Relaxed structures: P41212 TeO2(110) on R-3m YOF(0001)

1 cell of TeO2(110) on 4 of YOF(0001), with [1-10] along [10-10]; the film is strained by −0.4% and −2.9% in the plane and −0.4% along its normal. The learned potential PET-MAD placed the film on the substrate, for up to three pairs of terminations. DFT then relaxed up to 6 Å on each side of the interface, with the rest of the substrate held and the rest of the film rigid, and the same atoms of each slab alone.

The interface (24 F, 72 O, 24 Te and 24 Y atoms), relaxed in r2SCAN+rVV10:
144
Lattice="0 6.5576 0 -7.5721 0 0 0 0 53.76" pbc="T T F"
F -5.676 1.097 6.696
F -1.891 1.097 6.696
F -7.569 4.375 6.696
F -3.784 4.375 6.696
Y -3.786 2.186 7.758
Y 0 2.186 7.758
Y -5.679 5.464 7.758
Y -1.893 5.464 7.758
O -7.571 0 8.329
O -3.784 0 8.329
O -5.678 3.279 8.329
O -1.891 3.279 8.329
O -3.786 2.186 10.014
O 0.001 2.186 10.014
O -5.678 5.465 10.014
O -1.893 5.465 10.014
Y -3.787 0.001 10.577
Y -0.001 0.001 10.577
Y -5.68 3.279 10.577
Y -1.894 3.279 10.577
F -5.679 1.093 11.636
F -1.893 1.093 11.636
F -3.786 4.372 11.636
F 0 4.372 11.636
F -3.786 0 12.992
F 0 0 12.992
F -5.679 3.279 12.992
F -1.893 3.279 12.992
Y -5.679 1.093 14.039
Y -1.893 1.093 14.039
Y -3.786 4.372 14.039
Y 0 4.372 14.039
O -3.786 2.186 14.594
O 0 2.186 14.594
O -5.679 5.465 14.594
O -1.893 5.465 14.594
O -5.679 1.093 16.311
O -1.893 1.093 16.311
O -3.786 4.372 16.311
O 0 4.372 16.311
Y -3.786 2.186 16.867
Y 0 2.186 16.867
Y -5.679 5.465 16.867
Y -1.893 5.465 16.867
F -3.786 0 17.913
F 0 0 17.913
F -5.679 3.279 17.913
F -1.893 3.279 17.913
F -7.564 2.181 19.278
F -3.79 2.183 19.278
F -5.678 5.46 19.277
F -1.89 5.465 19.274
Y -3.765 0.005 20.335
Y -0.017 0.004 20.339
Y -5.675 3.274 20.296
Y -1.892 3.258 20.328
O -5.677 1.071 20.896
O -1.891 1.094 20.892
O -3.774 4.376 20.873
O -0.006 4.369 20.875
O -5.666 3.28 22.509
O -1.899 3.255 22.591
O -3.749 6.553 22.612
O -0.03 6.557 22.615
Y -5.678 1.091 23.132
Y -7.54 4.343 23.098
Y -3.807 4.365 23.1
Y -1.893 1.114 23.25
F -7.467 2.246 24.172
F -3.897 2.227 24.17
F -5.687 5.435 24.174
F -1.839 5.313 24.265
O -1.881 1.083 25.809
Te -2.712 3.266 26.645
Te -1.039 6.179 26.565
O -2.669 5.278 26.976
O -4.132 2.815 27.725
O -1.227 3.128 27.745
O -0.745 0.249 28.344
O -5.443 5.984 28.444
O -6.346 1.918 29.184
O -7.324 4.441 29.544
Te -6.755 6.453 29.602
Te -4.986 3.092 29.738
Te -1.126 3.201 29.865
Te -3.182 6.435 29.917
O -2.608 4.366 29.978
O -3.673 1.84 30.296
O -1.768 0.216 31.136
O -4.563 5.933 31.126
O -5.609 2.803 31.747
O -0.855 3.579 31.908
O -7.401 1.151 32.792
O -6.495 5.187 32.795
Te -6.949 3.171 33.032
Te -5.052 6.379 33.163
Te -1.271 6.516 33.161
Te -3.162 3.168 33.324
O -2.667 1.155 33.602
O -3.66 5.179 33.608
O -4.584 2.691 34.497
O -1.739 3.634 34.501
O -0.803 0.233 35.201
O -5.522 6.103 35.2
O -6.495 1.908 36.158
O -7.401 4.43 36.154
Te -6.949 6.45 36.395
Te -5.052 3.101 36.525
Te -1.271 3.237 36.524
Te -3.162 6.447 36.687
O -3.66 1.9 36.97
O -2.667 4.434 36.965
O -1.739 0.356 37.863
O -4.584 5.97 37.859
O -5.522 2.825 38.563
O -0.803 3.512 38.564
O -7.401 1.151 39.517
O -6.495 5.187 39.52
Te -6.949 3.171 39.757
Te -5.052 6.379 39.887
Te -1.271 6.516 39.886
Te -3.162 3.168 40.049
O -2.667 1.155 40.327
O -3.66 5.179 40.333
O -4.641 2.742 41.178
O -1.819 3.575 41.325
O -0.782 0.375 41.928
O -5.534 6.175 41.91
O -7.411 4.491 42.721
O -6.391 1.964 43.102
Te -4.897 3.119 43.24
Te -6.959 6.451 43.151
Te -1.16 3.252 43.345
Te -2.916 6.459 43.406
O -3.475 1.913 43.507
O -2.516 4.449 43.896
O -1.586 0.395 44.557
O -4.513 6.106 44.657
O -0.262 3.614 45.301
O -4.965 3.04 45.374
O -6.504 1.006 46.182
Te -4.893 0.052 46.455
Te -6.482 3.123 46.476
O -5.784 5.076 47.034

The strained slab of P41212 TeO2(110) alone (48 O and 24 Te atoms), relaxed in r2SCAN+rVV10:
72
Lattice="0 6.5576 0 -7.5721 0 0 0 0 34.56" pbc="T T F"
O -1.912 1.262 6.821
Te -2.656 3.211 7.349
Te -1.066 6.267 7.368
O -2.675 5.327 7.581
O -4.012 2.763 8.511
O -1.155 3.341 8.454
O -0.717 0.189 9.17
O -5.402 5.958 9.21
O -6.3 1.896 9.927
O -7.242 4.423 10.363
Te -6.686 6.429 10.396
Te -4.942 3.072 10.488
Te -1.088 3.214 10.585
O -2.565 4.376 10.735
Te -3.146 6.431 10.666
O -3.639 1.826 11.082
O -1.733 0.201 11.889
O -4.529 5.909 11.872
O -5.581 2.784 12.496
O -0.835 3.529 12.643
O -7.38 1.128 13.536
O -6.473 5.164 13.54
Te -6.928 3.148 13.777
Te -5.03 6.357 13.907
Te -1.25 6.493 13.906
Te -3.14 3.145 14.069
O -2.645 1.132 14.347
O -3.639 5.156 14.352
O -4.562 2.668 15.241
O -1.717 3.612 15.245
O -0.781 0.21 15.946
O -5.5 6.08 15.945
O -6.473 1.886 16.902
O -7.38 4.407 16.899
Te -6.928 6.427 17.139
Te -5.03 3.078 17.27
Te -1.25 3.214 17.268
Te -3.14 6.424 17.431
O -3.639 1.877 17.715
O -2.645 4.411 17.709
O -1.717 0.333 18.608
O -4.562 5.947 18.604
O -5.5 2.802 19.307
O -0.781 3.489 19.308
O -7.38 1.128 20.261
O -6.473 5.164 20.265
Te -6.928 3.148 20.502
Te -5.03 6.357 20.632
Te -1.25 6.493 20.631
Te -3.14 3.145 20.793
O -2.645 1.132 21.072
O -3.639 5.156 21.077
O -4.619 2.72 21.923
O -1.798 3.553 22.07
O -0.76 0.352 22.673
O -5.513 6.152 22.654
O -7.39 4.468 23.466
O -6.37 1.941 23.847
Te -6.937 6.428 23.895
Te -4.875 3.096 23.985
Te -1.138 3.229 24.089
Te -2.894 6.436 24.151
O -3.453 1.89 24.251
O -2.494 4.426 24.641
O -1.564 0.372 25.302
O -4.491 6.084 25.402
O -0.24 3.591 26.046
O -4.943 3.018 26.119
O -6.482 0.984 26.927
Te -4.871 0.03 27.2
Te -6.46 3.1 27.22
O -5.763 5.053 27.779

The strained slab of P41212 TeO2(110) alone (48 O and 24 Te atoms), relaxed in r2SCAN+rVV10:
72
Lattice="0 6.5576 0 -7.5721 0 0 0 0 35.84" pbc="T T F"
O -0.845 4.931 7.085
Te -1.508 3.493 7.914
Te -3.758 6.091 8.007
O -3.32 4.199 8.225
O -2.519 0.362 9.092
O -5.257 6.092 9.082
O -1.162 3.82 9.771
O -5.935 2.918 9.896
O -0.462 1.291 10.576
Te -7.315 3.235 11.038
O -7.044 5.297 10.989
Te -1.774 0.098 11.184
Te -5.602 6.476 11.169
Te -3.696 3.271 11.312
O -4.185 5.289 11.536
O -3.205 1.266 11.628
O -5.094 2.888 12.535
O -2.295 3.732 12.521
O -1.229 0.466 13.15
O -5.97 6.297 13.251
O -6.979 2.098 14.179
O -0.314 4.62 14.175
Te -7.434 0.082 14.416
Te -5.536 3.29 14.546
Te -1.756 3.427 14.544
Te -3.646 0.079 14.707
O -4.145 2.09 14.991
O -3.151 4.624 14.985
O -2.223 0.545 15.884
O -5.068 6.16 15.88
O -6.007 3.014 16.584
O -1.288 3.702 16.584
O -0.314 1.341 17.537
O -6.979 5.377 17.541
Te -7.434 3.361 17.778
Te -5.536 0.012 17.908
Te -1.756 0.148 17.907
Te -3.646 3.358 18.07
O -3.151 1.345 18.348
O -4.145 5.369 18.353
O -5.068 2.881 19.242
O -2.223 3.824 19.246
O -1.288 0.423 19.947
O -6.007 6.293 19.946
O -6.979 2.098 20.903
O -0.314 4.62 20.9
Te -7.434 0.082 21.14
Te -5.536 3.29 21.27
Te -1.756 3.427 21.269
Te -3.646 0.079 21.432
O -4.145 2.09 21.716
O -3.151 4.624 21.71
O -2.184 0.464 22.589
O -5.018 6.211 22.68
O -6.072 3.031 23.297
O -1.32 3.782 23.293
O -7.015 5.464 24.208
O -0.374 1.422 24.303
Te -7.482 3.448 24.527
Te -5.565 0.072 24.66
Te -1.808 0.241 24.688
Te -3.526 3.492 24.783
O -3.249 1.431 24.879
O -4.237 5.437 25.255
O -2.129 3.833 25.92
O -4.956 2.916 26.059
O -6.276 6.361 26.725
O -1.454 0.642 26.764
O -7.083 2.518 27.663
Te -7.513 0.618 27.846
Te -5.227 3.185 27.948
O -4.576 1.689 28.708
